Relaxed structures: LaRh2B2N

One point defect at a time was put into LaRh2B2N: Rh vacancy; B-on-Rh antisite; La vacancy. The perfect cell has 30 atoms. Its lattice was held, and the atoms relaxed.

A neutral Rh vacancy in LaRh2B2N (I4/mmm), 30-atom cell, relaxed in r2SCAN:
{"group": "I-4", "cell": {"a": 8.723, "c": 9.924}, "sites": [["B", "4e", 0, 0, 0.1466], ["B", "8g", 0.0992, 0.3028, 0.6447], ["B", "8g", 0.1055, 0.29, 0.3528], ["La", "2b", 0, 0, 0.5], ["La", "8g", 0.0987, 0.3017, 0.0075], ["N", "2a", 0, 0, 0], ["N", "8g", 0.0979, 0.3058, 0.4969], ["Rh", "2d", 0, 0.5, 0.75], ["Rh", "8g", 0.0984, 0.7983, 0.75], ["Rh", "8g", 0.0997, 0.7978, 0.2509]]}

A neutral Rh vacancy in LaRh2B2N (I4/mmm), 30-atom cell, relaxed in PBEsol:
{"group": "I-4", "cell": {"a": 8.634, "c": 9.925}, "sites": [["B", "4e", 0, 0, 0.1468], ["B", "8g", 0.0996, 0.3025, 0.6448], ["B", "8g", 0.1047, 0.291, 0.3527], ["La", "2b", 0, 0, 0.5], ["La", "8g", 0.0992, 0.301, 0.0059], ["N", "2a", 0, 0, 0], ["N", "8g", 0.0979, 0.3056, 0.497], ["Rh", "2d", 0, 0.5, 0.75], ["Rh", "8g", 0.0981, 0.7989, 0.7502], ["Rh", "8g", 0.0997, 0.7968, 0.2509]]}

A neutral B-on-Rh antisite in LaRh2B2N (I4/mmm), 30-atom cell, relaxed in r2SCAN:
{"group": "I-4", "cell": {"a": 8.723, "c": 9.924}, "sites": [["B", "2c", 0, 0.5, 0.25], ["B", "4e", 0, 0, 0.146], ["B", "8g", 0.0925, 0.3139, 0.3532], ["B", "8g", 0.1, 0.302, 0.6456], ["La", "2b", 0, 0, 0.5], ["La", "8g", 0.0984, 0.3018, 0.0023], ["N", "2a", 0, 0, 0], ["N", "8g", 0.0969, 0.3049, 0.4993], ["Rh", "2d", 0, 0.5, 0.75], ["Rh", "8g", 0.0996, 0.7934, 0.2509], ["Rh", "8g", 0.0998, 0.8027, 0.7496]]}

A neutral B-on-Rh antisite in LaRh2B2N (I4/mmm), 30-atom cell, relaxed in PBEsol:
{"group": "I-4", "cell": {"a": 8.634, "c": 9.925}, "sites": [["B", "2c", 0, 0.5, 0.25], ["B", "4e", 0, 0, 0.1461], ["B", "8g", 0.0927, 0.3133, 0.3535], ["B", "8g", 0.1004, 0.3017, 0.6459], ["La", "2b", 0, 0, 0.5], ["La", "8g", 0.0984, 0.3017, 0.0021], ["N", "2a", 0, 0, 0], ["N", "8g", 0.0972, 0.3047, 0.4995], ["Rh", "2d", 0, 0.5, 0.75], ["Rh", "8g", 0.0995, 0.7929, 0.2508], ["Rh", "8g", 0.0996, 0.8027, 0.7492]]}

A neutral La vacancy in LaRh2B2N (I4/mmm), 30-atom cell, relaxed in r2SCAN:
{"group": "I4/m", "cell": {"a": 8.723, "c": 9.924}, "sites": [["B", "4e", 0, 0, 0.354], ["B", "16i", 0.1044, 0.3035, 0.1445], ["La", "8h", 0.1112, 0.3014, 0.5], ["N", "2b", 0, 0, 0.5], ["N", "8h", 0.1026, 0.3118, 0], ["Rh", "4d", 0, 0.5, 0.25], ["Rh", "16i", 0.0987, 0.8008, 0.2463]]}

A neutral La vacancy in LaRh2B2N (I4/mmm), 30-atom cell, relaxed in PBEsol:
{"group": "I4/m", "cell": {"a": 8.634, "c": 9.925}, "sites": [["B", "4e", 0, 0, 0.3539], ["B", "16i", 0.1039, 0.303, 0.1446], ["La", "8h", 0.1108, 0.3013, 0.5], ["N", "2b", 0, 0, 0.5], ["N", "8h", 0.1024, 0.3118, 0], ["Rh", "4d", 0, 0.5, 0.25], ["Rh", "16i", 0.0987, 0.8007, 0.2467]]}
